Relaxed point defects in Dy2Pd2Mg (P4/mbm)

Each is one defect in a periodic cell, named by the atoms that it adds and removes. Nearby atoms may have rearranged, and its site needn't be the most stable one. Unless it was free, the lattice is the bulk crystal's, which may come from another functional.

One interstitial H atom (Dy8HMg4Pd8), relaxed in r2SCAN with the lattice free:
21
Lattice="0 0 -7.6342 -7.5614 0 3.8171 0 7.5614 -3.8171" pbc="T T T"
Dy -1.281 2.583 -7.635
Dy -2.408 6.394 -7.635
Mg -0.052 0.017 -5.921
Pd -2.869 1.074 -5.807
Pd -4.795 6.52 -5.807
Mg -3.832 3.797 -5.727
Pd -6.555 2.834 -5.646
Pd -1.109 4.76 -5.646
H -0.052 0.017 -3.818
Dy -5.047 1.246 -3.818
Dy -1.235 2.373 -3.818
Dy -6.429 5.222 -3.818
Dy -2.618 6.348 -3.818
Pd -6.555 2.834 -1.99
Pd -1.109 4.76 -1.99
Mg -3.832 3.797 -1.91
Pd -2.869 1.074 -1.829
Pd -4.795 6.52 -1.829
Mg -0.052 0.017 -1.715
Dy -5.257 1.2 -0.001
Dy -6.383 5.012 -0.001
